Relaxed surfaces of CrNb14O15 (Pmmm)

Miller indices refer to the conventional cell with roughly a = 4.2 Å, b = 4.2 Å, c = 21.0 Å. A slab's termination, or an adsorbate's site, needn't be the most stable one. Unless it was free, the lattice is the bulk crystal's, which may come from another functional.

A (001) slab (2 Cr, 28 Nb and 30 O atoms), relaxed in r2SCAN with the first 30 atoms held:
60
Lattice="5.9426 0 0 -0.0018 5.9426 0 0 0 33.75" pbc="T T F"
Nb 2.971 0 13.676
O 1.485 1.486 13.668
O 4.456 1.486 13.653
Nb -0.001 2.971 13.676
O 1.484 4.457 13.653
O 4.456 4.457 13.668
O 0 0 15.774
Nb 1.485 1.486 15.778
Nb 4.456 1.486 15.773
O 2.97 2.971 15.774
Nb 1.484 4.457 15.773
Nb 4.456 4.457 15.778
Nb 2.971 0 17.888
O 1.485 1.486 17.888
O 4.456 1.486 17.888
Nb -0.001 2.971 17.888
O 1.484 4.457 17.888
O 4.456 4.457 17.888
O 0 0 20.002
Nb 1.485 1.486 19.998
Nb 4.456 1.486 20.003
O 2.97 2.971 20.002
Nb 1.484 4.457 20.003
Nb 4.456 4.457 19.998
Nb 2.971 0 22.1
O 1.485 1.486 22.107
O 4.456 1.486 22.123
Nb -0.001 2.971 22.1
O 1.484 4.457 22.123
O 4.456 4.457 22.107
O 0 0 7.111
O 2.97 2.971 7.111
Cr 4.456 1.486 7.236
Cr 1.484 4.457 7.236
Nb 1.485 1.486 7.419
Nb 4.456 4.457 7.419
Nb 2.971 0 9.366
O 1.485 1.486 9.432
Nb -0.001 2.971 9.366
O 4.456 4.457 9.432
O 4.456 1.486 9.48
O 1.484 4.457 9.48
Nb 4.456 1.486 11.523
Nb 1.484 4.457 11.523
O 0 0 11.564
Nb 1.485 1.486 11.56
O 2.97 2.971 11.564
Nb 4.456 4.457 11.56
O 0 0 24.16
O 2.97 2.971 24.16
Nb 1.485 1.486 24.29
Nb 4.456 1.486 24.293
Nb 1.484 4.457 24.293
Nb 4.456 4.457 24.29
Nb 2.971 0 26.212
Nb -0.001 2.971 26.212
O 1.485 1.486 26.313
O 4.456 1.486 26.316
O 1.484 4.457 26.316
O 4.456 4.457 26.313
